Relaxed surfaces of W2Si (Fddd)

Miller indices refer to the conventional cell with roughly a = 4.9 Å, b = 8.5 Å, c = 16.8 Å. A slab's termination, or an adsorbate's site, needn't be the most stable one. Unless it was free, the lattice is the bulk crystal's, which may come from another functional.

A (101) slab (16 Si and 32 W atoms), relaxed in r2SCAN:
48
Lattice="8.4557 0 0 0 8.7566 0 0 0 22.902" pbc="T T F"
Si 1.067 4.151 7.268
Si 7.389 8.529 7.268
W 5.073 3.41 7.802
W 3.383 7.789 7.802
Si 1.141 0.22 8.128
W 8.009 2.168 8.09
W 2.632 2.333 8.057
Si 7.315 4.598 8.128
W 0.446 6.546 8.09
W 5.823 6.712 8.057
W 5.369 0.938 8.385
W 3.087 5.316 8.385
Si 3.15 0.515 9.727
Si 5.306 4.893 9.727
W 0.959 4.134 9.918
W 7.497 8.512 9.918
W 3.834 2.877 10.31
W 6.737 2.867 10.252
W 1.718 7.245 10.252
W 4.622 7.256 10.31
W 1.033 1.537 10.635
W 7.423 5.916 10.635
Si 5.307 0.853 10.873
Si 3.149 5.231 10.873
Si 7.377 1.171 12.029
Si 1.079 5.549 12.029
W 3.195 0.486 12.267
W 5.26 4.864 12.267
W 2.51 3.535 12.65
W 8.062 3.524 12.592
W 0.394 7.903 12.592
W 5.946 7.913 12.65
W 5.187 2.268 12.984
W 3.269 6.646 12.984
Si 1.078 1.509 13.175
Si 7.377 5.887 13.175
W 7.315 1.085 14.517
W 1.141 5.463 14.517
Si 3.087 1.804 14.774
W 6.86 4.068 14.845
W 3.781 4.233 14.812
Si 5.369 6.182 14.774
W 1.596 8.446 14.845
W 4.674 8.612 14.812
W 0.845 2.991 15.1
W 7.611 7.37 15.1
Si 5.294 2.251 15.634
Si 3.161 6.629 15.634

A (101) slab with H2O added as an adsorbate (2 H, 1 O, 16 Si and 32 W atoms), relaxed in r2SCAN with the first 24 atoms held:
51
Lattice="8.4557 0 0 0 8.7566 0 0 0 22.902" pbc="T T F"
Si 1.067 4.151 6.018
Si 7.389 8.529 6.018
W 5.073 3.41 6.552
W 3.383 7.789 6.552
W 8.009 2.168 6.84
W 2.632 2.333 6.807
W 0.446 6.546 6.84
W 5.823 6.712 6.807
Si 1.141 0.22 6.878
Si 7.315 4.598 6.878
W 5.369 0.938 7.135
W 3.087 5.316 7.135
Si 3.15 0.515 8.477
Si 5.306 4.893 8.477
W 0.959 4.134 8.668
W 7.497 8.512 8.668
W 6.737 2.867 9.002
W 1.718 7.245 9.002
W 3.834 2.877 9.06
W 4.622 7.256 9.06
W 1.033 1.537 9.385
W 7.423 5.916 9.385
Si 5.307 0.853 9.623
Si 3.149 5.231 9.623
Si 7.377 1.17 10.777
Si 1.073 5.551 10.777
W 3.195 0.482 11.012
W 5.267 4.87 11.018
W 8.058 3.528 11.34
W 0.404 7.907 11.331
W 2.508 3.54 11.398
W 5.956 7.908 11.402
W 5.19 2.268 11.737
W 3.267 6.643 11.729
Si 1.075 1.516 11.918
Si 7.383 5.9 11.954
W 7.32 1.065 13.263
W 1.139 5.452 13.259
Si 3.08 1.803 13.515
Si 5.358 6.175 13.501
W 4.647 8.605 13.544
W 6.848 4.044 13.587
W 3.773 4.228 13.567
W 1.568 8.465 13.594
W 0.845 2.987 13.858
W 7.593 7.372 13.935
Si 5.291 2.232 14.385
Si 3.149 6.638 14.372
H 7.875 5.958 16.109
O 7.628 6.899 16.113
H 8.371 7.372 16.508

A (101) slab with NH3 added as an adsorbate (3 H, 1 N, 16 Si and 32 W atoms), relaxed in r2SCAN with the first 24 atoms held:
52
Lattice="8.4557 0 0 0 8.7566 0 0 0 22.902" pbc="T T F"
Si 1.067 4.151 6.018
Si 7.389 8.529 6.018
W 5.073 3.41 6.552
W 3.383 7.789 6.552
W 8.009 2.168 6.84
W 2.632 2.333 6.807
W 0.446 6.546 6.84
W 5.823 6.712 6.807
Si 1.141 0.22 6.878
Si 7.315 4.598 6.878
W 5.369 0.938 7.135
W 3.087 5.316 7.135
Si 3.15 0.515 8.477
Si 5.306 4.893 8.477
W 0.959 4.134 8.668
W 7.497 8.512 8.668
W 6.737 2.867 9.002
W 1.718 7.245 9.002
W 3.834 2.877 9.06
W 4.622 7.256 9.06
W 1.033 1.537 9.385
W 7.423 5.916 9.385
Si 5.307 0.853 9.623
Si 3.149 5.231 9.623
Si 7.378 1.171 10.775
Si 1.072 5.551 10.779
W 3.195 0.479 11.013
W 5.268 4.871 11.017
W 8.06 3.528 11.34
W 0.409 7.908 11.32
W 2.509 3.538 11.397
W 5.963 7.908 11.403
W 5.188 2.271 11.74
W 3.264 6.639 11.732
Si 1.074 1.513 11.917
Si 7.383 5.9 11.956
W 7.316 1.063 13.256
W 1.126 5.469 13.264
Si 3.068 1.805 13.521
Si 5.349 6.178 13.476
W 4.627 8.607 13.537
W 6.834 4.041 13.585
W 3.767 4.227 13.57
W 1.551 8.459 13.599
W 0.834 2.99 13.847
W 7.579 7.374 13.955
Si 5.282 2.225 14.391
Si 3.146 6.638 14.38
N 7.37 7.137 16.168
H 6.559 6.582 16.418
H 8.198 6.676 16.532
H 7.288 8.049 16.604

A (100) slab (16 Si and 32 W atoms), relaxed in r2SCAN:
48
Lattice="8.4557 0 0 4.2279 8.4126 0 0 0 23.2455" pbc="T T F"
Si 3.158 4.212 7.223
Si 11.64 8.407 7.223
W 7.173 5.103 7.587
W 4.675 6.178 7.574
W 10.123 6.441 7.574
W 7.624 7.516 7.587
Si 1.126 0.141 8.228
Si 9.444 4.065 8.228
W 5.375 0.763 8.643
W 5.194 3.443 8.643
W 7.96 2.048 8.666
W 2.61 2.158 8.666
Si 7.411 4.226 9.839
W 3.102 4.976 9.799
W 5.919 6.34 9.809
W 8.879 6.279 9.809
W 11.695 7.643 9.799
Si 7.386 8.393 9.839
W 1.039 0.747 10.968
W 3.858 2.109 11.005
W 6.712 2.097 11.005
W 9.531 3.46 10.968
Si 5.279 4.213 11.016
Si 9.519 8.406 11.016
Si 7.393 0.007 12.23
Si 3.177 4.2 12.23
W 4.598 6.304 12.24
W 10.199 6.315 12.24
W 7.381 4.953 12.278
W 7.417 7.666 12.278
Si 1.069 0.02 13.406
W 5.216 0.769 13.447
W 2.537 2.073 13.436
W 8.032 2.134 13.436
W 5.353 3.437 13.447
Si 9.5 4.187 13.406
W 3.261 4.969 14.602
W 5.846 6.254 14.579
W 8.951 6.365 14.579
W 11.536 7.65 14.602
Si 7.468 4.347 15.017
Si 7.33 8.272 15.017
W 0.832 0.896 15.659
W 6.789 1.972 15.672
W 3.781 2.235 15.672
W 9.738 3.31 15.659
Si 5.272 0.006 16.023
Si 5.298 4.201 16.023

A (100) slab with H2O added as an adsorbate (2 H, 1 O, 16 Si and 32 W atoms), relaxed in r2SCAN with the first 24 atoms held:
51
Lattice="8.4557 0 0 4.2279 8.4126 0 0 0 23.2455" pbc="T T F"
Si 3.158 4.212 5.973
Si 11.64 8.407 5.973
W 7.173 5.103 6.337
W 4.675 6.178 6.324
W 10.123 6.441 6.324
W 7.624 7.516 6.337
Si 1.126 0.141 6.978
Si 9.444 4.065 6.978
W 5.375 0.763 7.393
W 7.96 2.048 7.416
W 2.61 2.158 7.416
W 5.194 3.443 7.393
W 3.102 4.976 8.549
W 11.695 7.643 8.549
Si 7.411 4.226 8.589
W 5.919 6.34 8.559
W 8.879 6.279 8.559
Si 7.386 8.393 8.589
W 1.039 0.747 9.718
W 9.531 3.46 9.718
W 3.858 2.109 9.755
W 6.712 2.097 9.755
Si 5.279 4.213 9.766
Si 9.519 8.406 9.766
Si 7.396 0.009 10.978
Si 3.174 4.199 10.977
W 7.391 4.937 11.028
W 4.608 6.302 10.99
W 10.209 6.31 10.977
W 7.423 7.649 11.028
Si 1.076 0.018 12.151
W 5.22 0.768 12.203
W 2.57 2.057 12.169
W 8.069 2.137 12.196
W 5.35 3.436 12.189
Si 9.51 4.189 12.189
W 3.264 4.959 13.343
W 8.891 6.387 13.287
W 11.547 7.635 13.336
W 5.804 6.264 13.356
Si 7.436 4.343 13.724
Si 7.298 8.273 13.784
W 0.81 0.922 14.393
W 6.716 1.962 14.391
W 3.695 2.239 14.434
W 9.696 3.35 14.499
Si 5.283 4.175 14.765
Si 9.482 8.383 14.782
H 9.398 5.346 16.195
O 9.597 4.425 16.445
H 10.493 4.434 16.806

A (100) slab with NH3 added as an adsorbate (3 H, 1 N, 16 Si and 32 W atoms), relaxed in r2SCAN with the first 24 atoms held:
52
Lattice="8.4557 0 0 4.2279 8.4126 0 0 0 23.2455" pbc="T T F"
Si 3.158 4.212 5.973
Si 11.64 8.407 5.973
W 7.173 5.103 6.337
W 4.675 6.178 6.324
W 10.123 6.441 6.324
W 7.624 7.516 6.337
Si 1.126 0.141 6.978
Si 9.444 4.065 6.978
W 5.375 0.763 7.393
W 7.96 2.048 7.416
W 2.61 2.158 7.416
W 5.194 3.443 7.393
W 3.102 4.976 8.549
W 11.695 7.643 8.549
Si 7.411 4.226 8.589
W 5.919 6.34 8.559
W 8.879 6.279 8.559
Si 7.386 8.393 8.589
W 1.039 0.747 9.718
W 9.531 3.46 9.718
W 3.858 2.109 9.755
W 6.712 2.097 9.755
Si 5.279 4.213 9.766
Si 9.519 8.406 9.766
Si 7.395 0.007 10.98
Si 3.174 4.2 10.978
W 7.394 4.937 11.025
W 4.607 6.301 10.992
W 10.206 6.31 10.98
W 7.425 7.648 11.028
Si 1.076 0.017 12.149
W 5.219 0.77 12.203
W 2.575 2.052 12.164
W 8.072 2.135 12.193
W 5.351 3.439 12.189
Si 9.512 4.187 12.193
W 3.261 4.95 13.348
W 8.895 6.388 13.288
W 11.548 7.63 13.342
W 5.8 6.268 13.362
Si 7.435 4.343 13.705
Si 7.3 8.272 13.787
W 0.811 0.919 14.394
W 6.724 1.965 14.389
W 3.686 2.242 14.434
W 9.684 3.348 14.516
Si 5.288 4.172 14.769
Si 9.483 8.395 14.777
N 9.461 4.312 16.521
H 9.991 5.18 16.501
H 8.494 4.548 16.718
H 9.815 3.731 17.271
